Relaxed surfaces of LuCs3H6 (I4/m)

Miller indices refer to the conventional cell with roughly a = 15.7 Å, c = 9.8 Å. A slab's termination, or an adsorbate's site, needn't be the most stable one. Unless it was free, the lattice is the bulk crystal's, which may come from another functional.

A (132) slab (45 Cs, 90 H and 15 Lu atoms), relaxed in r2SCAN with the first 52 atoms held:
150
Lattice="12.05 0 0 -3.6837 28.5178 0 0 0 26.5739" pbc="T T F"
H 3.026 4.34 11.372
H 6.932 1.154 11.696
H 9.158 4.407 11.806
H 10.754 6.905 11.813
H 1.212 10.109 11.813
H 5.306 15.796 11.803
H 7.187 18.145 11.763
H -2.682 21.497 11.817
H -1.056 23.958 11.837
H 1.412 27.224 11.791
H 3.935 11.32 12.202
H 1.472 13.077 12.207
Cs 2.418 20.22 12.879
Cs 9.846 1.364 13.004
Cs -1.68 26.866 13.007
Lu 5.981 0.003 13.223
H 4.317 1.272 13.158
H -0.3 4.515 13.21
Cs 1.987 6.748 13.206
H 8.278 6.965 13.24
Cs 9.829 9.764 13.203
H 4.037 27.348 13.163
Cs 6.025 4.208 13.287
Lu 9.97 5.665 13.314
Cs 5.609 8.813 13.292
Lu 2.092 11.337 13.287
Cs -1.425 13.861 13.282
H 7.955 15.71 13.334
Lu 6.263 17.01 13.26
Cs -1.842 18.467 13.287
Cs 6.275 25.596 13.287
Cs 6.404 12.911 13.371
Cs 2.196 15.927 13.368
H 4.484 18.159 13.364
H -0.134 21.403 13.416
Lu -1.798 22.671 13.351
H 8.513 23.845 13.411
Cs 6.388 21.31 13.57
Cs 2.179 24.326 13.567
Cs 1.766 2.454 13.695
H 2.711 9.598 14.367
H 0.248 11.355 14.372
H 1.555 27.235 14.737
H 6.865 1.177 14.757
H 9.047 4.529 14.811
H 10.927 6.879 14.771
H 2.971 12.566 14.761
H 5.479 15.77 14.761
H 7.075 18.267 14.768
H -0.913 23.969 14.783
H -2.749 21.521 14.878
H 1.157 18.335 15.202
H 0.932 18.421 8.549
H 0.968 1.299 8.633
H 3.019 4.161 8.637
H 7.277 9.8 8.612
H 8.94 12.783 8.584
H -1.111 15.725 8.594
H 5.123 6.804 8.665
H 7.325 26.95 8.651
H 3.037 21.174 8.853
H 6.064 22.469 8.906
H 3.399 24.4 8.907
Cs 8.034 2.85 9.519
Cs 4.518 9.538 9.597
Cs -0.406 13.089 9.568
Cs 0.011 8.476 9.716
Cs 3.647 18.351 9.652
Lu -3.662 28.362 9.746
Lu 8.071 11.332 9.778
H 1.692 15.837 9.834
Lu -0.057 17.064 9.764
Cs 7.715 20.09 9.76
Cs 0.138 20.94 9.831
Lu 4.16 22.643 9.813
Cs 0.664 25.198 9.758
H 10.318 1.048 9.939
Lu 4.005 5.513 9.853
H 6.262 12.405 9.91
H -1.941 27.088 9.89
Cs 3.663 1.536 10.035
Cs 0.339 3.882 10.034
H 2.349 6.823 9.985
H 9.913 10.32 9.999
H -1.709 18.402 9.965
Cs 8.139 24.401 10.04
Cs 4.658 26.924 9.993
H 5.664 4.253 10.144
Cs 8.32 15.416 10.076
Cs 7.738 7.216 10.165
Cs 3.766 13.758 10.314
H 4.806 20.992 11.014
H 2.404 22.769 11.037
H 5.106 23.945 11.21
H 7.33 10.09 11.342
H 0.903 18.22 11.301
H 0.803 0.968 11.373
H 4.801 6.699 11.439
H 8.834 12.534 11.369
H -0.847 15.934 11.363
H 7.587 27.247 11.359
H -0.618 15.975 15.135
H 5.03 6.74 15.211
H 7.399 10.141 15.205
H 8.903 12.585 15.232
H 3.38 21.707 15.201
H 4.963 23.946 15.215
H 3.28 4.455 15.273
H 7.443 27.247 15.364
H -1.905 28.423 15.537
H 11.427 1.683 15.56
Cs 0.417 8.917 16.26
Cs 8.495 15.459 16.409
H -1.481 18.421 16.43
Cs 7.913 7.259 16.498
Cs 3.844 18.793 16.54
Cs 0.52 21.139 16.538
Cs 4.41 26.791 16.534
H 5.892 4.273 16.609
H 6.32 12.355 16.575
H 1.834 15.852 16.589
H 5.916 21.626 16.635
Cs 7.892 24.268 16.581
Cs 4.045 1.734 16.743
H 2.491 6.838 16.74
H 9.972 10.27 16.664
Lu 0.179 17.162 16.721
H 2.44 24.104 16.684
Lu 0.024 0.032 16.761
Cs 8.519 2.585 16.814
Lu 4.24 5.61 16.81
Lu 8.162 11.343 16.796
Lu 4.161 22.83 16.828
Cs -0.164 25.995 16.816
Cs 0.536 4.324 16.922
Cs 4.172 14.199 16.858
Cs 4.589 9.585 17.005
Cs -0.334 13.137 16.977
Cs 8.199 19.825 17.055
H 10.169 0.206 17.668
H 1.146 1.5 17.721
H -2.899 26.793 17.667
H -0.94 15.871 17.909
H 1.164 18.514 17.937
H 3.215 21.376 17.941
H 5.225 24.243 17.922
H 3.251 4.253 18.025
H 5.294 6.95 17.98
H 7.293 9.891 17.99
H 8.956 12.874 17.962

A (310) slab (45 Cs, 90 H and 15 Lu atoms), relaxed in r2SCAN with the first 82 atoms held:
150
Lattice="10.0406 0 0 5.0203 24.4949 0 0 0 32.7397" pbc="T T F"
Cs 10.041 2.307 12.489
Cs 2.771 5.42 12.645
Cs 7.27 5.42 12.645
H 5.02 14.396 12.799
H 2.897 1.973 12.953
Lu 5.02 2.009 13.025
H 7.144 1.973 12.953
H 5.02 10.629 13.094
H 10.041 13.871 13.089
Cs 7.27 23.22 13.4
Cs 12.812 23.22 13.4
H 5.02 7.516 13.517
H 10.041 10.92 13.619
H 10.041 21.715 13.623
Cs 5.02 19.596 13.92
H 7.93 19.596 13.92
Lu 10.041 19.596 13.92
H 12.151 19.596 13.92
H 5.02 3.777 14.221
H 10.041 17.477 14.218
H 10.041 7.181 14.323
Cs 7.27 15.972 14.441
Cs 12.812 15.972 14.441
H 10.041 4.068 14.746
H 5.02 0.826 14.752
Lu 10.041 12.688 14.816
H 7.917 12.724 14.888
H 12.164 12.724 14.888
H 10.041 0.301 15.042
Cs 2.249 9.277 15.196
Cs 7.791 9.277 15.196
Cs 5.02 12.39 15.352
H 5.02 21.972 15.485
Lu 10.041 5.795 15.929
H 2.123 5.866 15.893
H 7.917 5.866 15.893
H 10.041 19.894 16.039
Cs 5.02 6.331 16.228
H 10.041 14.294 16.202
H 5.02 18.031 16.296
Cs 2.51 2.449 16.37
Cs 7.53 2.449 16.37
H 10.041 11.363 16.444
H 5.02 15.1 16.538
Cs 10.041 23.063 16.512
H 5.02 9.5 16.701
H 7.144 23.528 16.847
H 12.938 23.528 16.847
Lu 5.02 23.599 16.811
H 10.041 7.422 17.255
Cs 10.041 17.004 17.388
Cs 7.27 20.117 17.544
Cs 12.812 20.117 17.544
H 10.041 4.598 17.698
Lu 5.02 16.706 17.924
H 7.144 16.67 17.852
H 12.938 16.67 17.852
H 10.041 0.831 17.993
H 5.02 4.073 17.988
Cs 7.791 13.422 18.299
Cs 12.29 13.422 18.299
H 5.02 22.213 18.416
H 5.02 1.122 18.518
H 5.02 11.917 18.521
H 2.91 9.798 18.819
Lu 5.02 9.798 18.819
H 7.131 9.798 18.819
Cs 10.041 9.798 18.819
H 5.02 7.679 19.117
H 5.02 18.474 19.12
H 10.041 21.878 19.222
Cs 2.249 6.174 19.34
Cs 7.791 6.174 19.34
H 10.041 18.765 19.645
Lu 5.02 2.89 19.715
H 5.02 15.523 19.651
H 2.897 2.926 19.787
H 7.144 2.926 19.787
H 10.041 14.998 19.941
Cs 7.791 23.974 20.095
Cs 12.29 23.974 20.095
Cs 10.041 2.592 20.251
H 1.943 4.414 8.544
H 8.098 4.414 8.544
H 5.02 24.093 8.553
Cs 5.02 5.289 8.691
H 10.041 6.882 8.931
H 5.02 20.676 9.034
Lu 10.041 4.849 9.142
Cs 2.391 1.227 9.612
Cs 7.649 1.227 9.612
H 5.02 17.124 9.617
H 10.041 2.859 9.71
Lu 5.02 22.54 9.936
H 5.02 13.761 10.087
H 7.146 22.571 10.162
H 12.935 22.571 10.162
H 5.02 10.24 10.369
Cs 7.008 19.058 10.551
Cs 13.074 19.058 10.551
Cs 10.041 22.104 10.581
H 5.02 7.006 10.866
Lu 5.02 15.594 11.018
H 10.041 5.176 11.147
H 7.129 15.732 11.245
H 12.952 15.732 11.245
H 5.02 3.294 11.279
H 5.02 24.124 11.345
Cs 10.041 8.481 11.442
Cs 10.041 16.145 11.354
Cs 2.911 12.224 11.593
Cs 7.129 12.224 11.593
H 5.02 0.358 11.66
H 5.02 21.391 11.702
H 10.041 19.284 11.765
Lu 5.02 8.845 11.897
H 2.913 8.839 12.163
H 7.127 8.839 12.163
H 5.02 17.195 12.404
H 10.041 12.165 20.351
H 7.912 20.542 20.614
H 12.169 20.542 20.614
Lu 10.041 20.59 20.877
H 5.02 4.601 21.036
H 5.02 10.104 20.98
H 10.041 7.931 21.074
Cs 7.938 17.224 21.143
Cs 12.143 17.224 21.143
H 10.041 5.253 21.261
Cs 5.02 21.21 21.283
Cs 5.02 13.272 21.39
H 7.939 13.574 21.505
H 12.142 13.574 21.505
H 5.02 1.876 21.562
Lu 10.041 13.786 21.721
H 5.02 24.434 21.665
H 10.041 22.439 21.83
Cs 5.02 7.327 22.156
Cs 8.075 10.318 22.207
Cs 12.007 10.318 22.207
H 10.041 19.119 22.34
H 2.139 6.618 22.597
H 7.901 6.618 22.597
H 10.041 15.607 22.669
Lu 10.041 6.692 22.779
Cs 2.6 3.559 22.901
Cs 7.441 3.559 22.901
H 10.041 12.246 23.127
H 10.041 8.529 23.752
H 10.041 4.942 23.955

A (110) slab (15 Cs, 30 H and 5 Lu atoms), relaxed in r2SCAN with the first 18 atoms held:
50
Lattice="10.0406 0 0 5.0203 10.9545 0 0 0 27.3345" pbc="T T F"
H 10.041 0.681 11.639
Cs 10.041 3.869 11.725
H 5.02 2.462 12.242
Cs 7.791 7.48 12.512
Cs 12.29 7.48 12.512
H 5.02 8.926 12.986
H 5.02 5.192 13.337
Lu 0 0 13.667
H 2.111 0 13.667
Cs 5.02 0 13.667
H 7.93 0 13.667
H 10.041 5.763 13.998
H 10.041 2.028 14.348
Cs 2.771 3.474 14.822
Cs 7.27 3.474 14.822
H 10.041 8.493 15.093
Cs 5.02 7.086 15.609
H 5.02 10.273 15.695
Cs 7.731 5.136 8.582
H 8.156 8.257 8.681
H 9.536 2.701 8.967
H 12.027 8.86 9.073
H 9.58 10.731 9.243
H 5.229 3.507 9.527
Lu 10.005 8.749 9.494
Cs 2.56 1.857 9.686
Cs 5.085 9.103 9.72
Cs 7.175 1.195 10.326
H 9.91 6.806 10.275
H 5.4 6.333 10.578
Lu 5.047 4.423 11.414
H 10.059 9.171 11.43
H 2.942 4.427 11.524
H 7.147 4.304 11.621
H 7.914 6.651 15.714
H 12.119 6.528 15.81
H 5.002 1.784 15.904
Lu 10.014 6.532 15.92
H 9.661 4.622 16.756
Cs 7.886 9.759 17.009
H 5.151 4.148 17.06
Cs 9.976 1.851 17.615
Cs 12.501 9.097 17.648
Lu 5.056 2.206 17.841
H 9.831 7.447 17.807
H 5.481 0.223 18.092
H 3.034 2.094 18.262
H 5.525 8.253 18.367
H 6.905 2.698 18.653
Cs 7.33 5.819 18.753

A (110) slab (15 Cs, 30 H and 5 Lu atoms), relaxed in r2SCAN with the first 20 atoms held:
50
Lattice="10.0406 0 0 5.0203 10.9545 0 0 0 27.7773" pbc="T T F"
H 5.02 9.529 11.934
Lu 10.041 4.375 12.107
H 2.123 4.376 12.188
H 7.917 4.376 12.188
H 5.02 0.681 12.367
Cs 5.02 3.869 12.453
H 10.041 2.462 12.97
Cs 7.27 7.48 13.241
Cs 12.812 7.48 13.241
H 10.041 8.926 13.714
H 10.041 5.192 14.065
Cs 0 0 14.396
H 2.91 0 14.396
Lu 5.02 0 14.396
H 7.131 0 14.396
H 5.02 5.763 14.726
H 5.02 2.028 15.077
Cs 2.249 3.474 15.551
Cs 7.791 3.474 15.551
H 5.02 8.493 15.821
H 5.02 7.316 8.412
Cs 2.825 5.418 9.265
Cs 7.215 5.418 9.265
H 5.02 10.629 9.351
H 5.02 3.164 9.575
Lu 5.02 8.658 10.012
H 10.041 3.402 10.249
H 7.139 8.578 10.213
H 12.942 8.578 10.213
Cs 10.041 9.102 10.567
Cs 2.149 1.156 10.878
Cs 7.891 1.156 10.878
H 10.041 6.222 11.088
H 5.02 6.811 11.137
H 7.118 6.709 16.416
H 12.963 6.709 16.416
Cs 10.041 6.975 16.476
H 10.041 10.258 16.468
Lu 5.02 6.545 16.672
H 10.041 1.268 16.81
H 5.02 4.572 17.316
Cs 7.055 9.794 17.716
Cs 13.027 9.794 17.716
H 10.041 4.17 17.974
H 2.046 1.965 18.293
Cs 5.02 2.012 18.316
H 7.995 1.965 18.293
H 5.02 7.716 18.401
Lu 10.041 2.167 18.559
H 10.041 0.552 19.811

A (132) slab (75 Cs, 150 H and 25 Lu atoms), relaxed in r2SCAN with the first 92 atoms held:
250
Lattice="12.05 0 0 -3.6837 28.5178 0 0 0 33.5864" pbc="T T F"
H 7.955 15.71 13.334
Cs 6.404 12.911 13.371
Cs 2.196 15.927 13.368
H 4.484 18.159 13.364
H -0.134 21.403 13.416
Lu -1.798 22.671 13.351
H 8.513 23.845 13.411
Cs 6.388 21.31 13.57
Cs 2.179 24.326 13.567
Cs 1.766 2.454 13.695
H 2.711 9.598 14.367
H 0.248 11.355 14.372
H 1.555 27.235 14.737
H 6.865 1.177 14.757
H 9.047 4.529 14.811
H 10.927 6.879 14.771
H 2.971 12.566 14.761
H 5.479 15.77 14.761
H 7.075 18.267 14.768
H -0.913 23.969 14.783
H -2.749 21.521 14.878
H 1.157 18.335 15.202
H 3.214 4.459 15.309
H 5.095 6.808 15.269
H 7.276 10.16 15.323
H 8.903 12.62 15.343
H -0.679 15.887 15.297
H 3.383 21.588 15.312
H 4.979 24.085 15.319
H 7.487 27.289 15.319
H 11.431 1.74 15.713
H -1.84 28.5 15.708
Cs 0.326 8.883 16.385
Cs 8.278 15.529 16.513
Cs 4.07 18.545 16.51
H 1.945 16.01 16.669
Lu 0.206 17.184 16.729
H -1.458 18.452 16.664
H 5.974 21.696 16.716
Cs 8.262 23.928 16.712
H 2.503 24.145 16.746
Cs 4.054 26.944 16.709
Lu 0 0 16.793
Cs 8.533 2.524 16.788
H 5.864 4.372 16.84
Lu 4.172 5.673 16.766
Cs 8.117 7.129 16.793
Cs 4.183 14.259 16.793
Cs 0.25 21.388 16.793
Lu 4.195 22.845 16.82
Cs -0.167 25.994 16.798
Cs 4.313 1.573 16.877
Cs 0.105 4.589 16.874
H 2.392 6.822 16.87
H 9.825 10.066 16.922
Lu 8.161 11.334 16.858
H 6.421 12.507 16.918
Cs 4.296 9.973 17.076
Cs 0.088 12.989 17.073
Cs 8.04 19.635 17.201
H 10.206 0.018 17.878
H -3.065 26.778 17.874
H -0.537 15.897 18.243
H 0.879 1.228 18.267
H 3.387 4.433 18.267
H 4.983 6.93 18.275
H 9.046 12.631 18.289
H 1.09 18.358 18.263
H 3.271 21.71 18.317
H 5.152 24.059 18.278
H 7.209 10.183 18.384
H 11.115 6.997 18.709
H 6.811 1.283 18.849
H 9.279 4.549 18.804
H 1.291 10.251 18.818
H 2.887 12.748 18.825
H 5.395 15.952 18.825
H -2.561 21.639 18.815
H -0.68 23.988 18.776
H 1.501 27.34 18.829
H 8.119 17.163 19.214
H 5.656 18.92 19.219
Cs 6.601 26.064 19.891
Cs 6.187 4.191 20.019
Cs 1.979 7.207 20.016
H -0.146 4.673 20.175
Lu 10.164 5.846 20.235
H 8.5 7.115 20.171
H 3.883 10.358 20.222
Cs 6.17 12.591 20.218
Cs 1.962 15.607 20.215
H 0.411 12.808 20.252
H 0.965 18.39 8.634
H 0.991 1.296 8.691
H 7.143 9.868 8.711
H 8.992 12.724 8.661
H -1.056 15.672 8.705
H 7.338 26.949 8.715
H 3.056 4.123 8.791
H 5.085 6.814 8.772
H 3.061 21.169 8.894
H 6.084 22.478 8.989
H 3.432 24.396 8.983
Cs 8.032 2.824 9.547
Cs 0.024 8.465 9.689
Cs 4.426 9.516 9.744
Cs -0.376 13.031 9.681
Cs 0.671 25.174 9.744
Cs 3.69 18.342 9.761
Cs 7.734 20.077 9.756
Lu -3.646 28.362 9.802
Lu 8.06 11.329 9.87
Lu -0.022 17.043 9.856
Cs 0.166 20.926 9.912
Lu 4.172 22.627 9.88
H 10.353 1.07 10.009
Lu 4.024 5.504 9.984
H 1.73 15.834 9.965
H -1.912 27.106 9.956
Cs 3.696 1.494 10.091
Cs 0.357 3.885 10.104
H 2.313 6.746 10.105
H 9.822 10.181 10.085
H 6.363 12.553 10.085
Cs 8.345 15.383 10.143
H -1.685 18.368 10.052
Cs 8.142 24.395 10.139
Cs 4.677 26.901 10.096
Cs 7.727 7.258 10.232
H 5.717 4.292 10.266
Cs 3.761 13.727 10.322
H 4.81 20.962 11.059
H 2.404 22.741 11.082
H 5.082 23.886 11.347
H 0.824 0.961 11.426
H 0.92 18.213 11.395
H 7.611 27.265 11.436
H 4.783 6.746 11.548
H 7.28 10.148 11.462
H 8.919 12.471 11.463
H -0.789 15.938 11.488
H 6.923 1.017 11.608
H 3.133 4.364 11.582
H 10.777 6.879 11.743
H 1.32 10.17 11.679
H 7.128 18.106 11.711
H 9.149 4.428 11.763
H 5.295 15.767 11.813
H -2.733 21.543 11.806
H -1.044 23.917 11.799
H 1.489 27.14 11.8
H 3.91 11.35 12.24
H 1.484 13.056 12.239
Cs 2.447 20.233 12.986
Cs 9.927 1.325 13.066
Cs -1.655 26.888 13.055
H 4.322 1.19 13.168
H -0.335 4.478 13.246
Lu 2.324 28.486 13.227
Lu 9.977 5.664 13.296
Cs 2.016 6.724 13.278
H 8.29 6.95 13.292
Cs 9.778 9.806 13.267
Lu 2.084 11.326 13.298
Lu 6.25 17.009 13.259
Cs -1.788 18.446 13.309
H 4.06 27.336 13.27
Cs 6.006 4.284 13.399
Cs 5.564 8.869 13.424
Cs -1.375 13.842 13.391
Cs 6.298 25.598 13.416
Cs 2.068 2.919 20.17
Cs 9.741 14.676 20.195
Cs 2.802 19.649 20.163
Cs 2.36 24.234 20.188
H 4.306 1.181 20.317
Cs 10.154 10.072 20.277
Lu 2.116 11.508 20.327
Lu 6.282 17.192 20.288
Cs -1.412 18.711 20.319
H 0.077 21.568 20.295
Cs 6.35 21.794 20.308
Lu -1.61 22.854 20.29
H 8.702 24.04 20.341
Lu 6.043 0.032 20.36
H 4.044 27.328 20.419
Cs 10.022 1.63 20.532
Cs -1.561 27.193 20.521
Cs 5.919 8.285 20.601
H 6.882 15.462 21.347
H 4.456 17.168 21.346
H 6.878 1.377 21.787
H 9.41 4.601 21.787
H 11.099 6.974 21.781
H 3.071 12.751 21.773
H -2.411 21.638 21.843
H -0.783 24.09 21.823
H 1.238 10.412 21.876
H 7.047 18.348 21.908
H 3.584 21.771 22.039
H 5.234 24.154 22.004
H 1.444 27.501 21.978
H 9.155 12.58 22.099
H -0.553 16.047 22.123
H 1.086 18.369 22.124
H 0.756 1.252 22.15
H 3.284 4.632 22.239
H 7.446 10.304 22.192
H 7.543 27.557 22.16
H 5.962 5.777 22.504
H 3.556 7.556 22.527
Cs 4.605 14.791 23.264
H 2.649 24.226 23.32
Cs 0.224 4.123 23.448
Cs 0.022 13.135 23.443
Cs 0.639 21.259 23.354
Cs 3.689 1.616 23.491
H 10.052 10.15 23.535
H 2.004 15.964 23.502
H -1.456 18.337 23.501
H 6.053 21.772 23.481
Cs 8.009 24.633 23.483
Cs 4.671 27.023 23.495
H 10.278 1.412 23.63
H 6.636 12.684 23.622
Lu 4.342 23.014 23.602
H -1.986 27.448 23.577
Lu 4.195 5.891 23.706
Cs 8.201 7.592 23.675
Lu 8.388 11.475 23.731
Lu 0.307 17.189 23.716
Lu 12.012 0.156 23.785
Cs 7.695 3.344 23.843
Cs 0.632 8.441 23.83
Cs 4.677 10.176 23.825
Cs 3.941 19.001 23.842
Cs 8.742 15.487 23.906
Cs 8.342 20.053 23.897
Cs 0.335 25.694 24.039
H 4.934 4.122 24.603
H 2.283 6.04 24.598
H 5.305 7.348 24.693
H 3.282 21.704 24.814
H 5.31 24.395 24.795
H 1.028 1.569 24.871
H 9.423 12.846 24.881
H -0.626 15.793 24.925
H 1.224 18.65 24.875
H 7.376 27.221 24.896
H 7.401 10.128 24.952
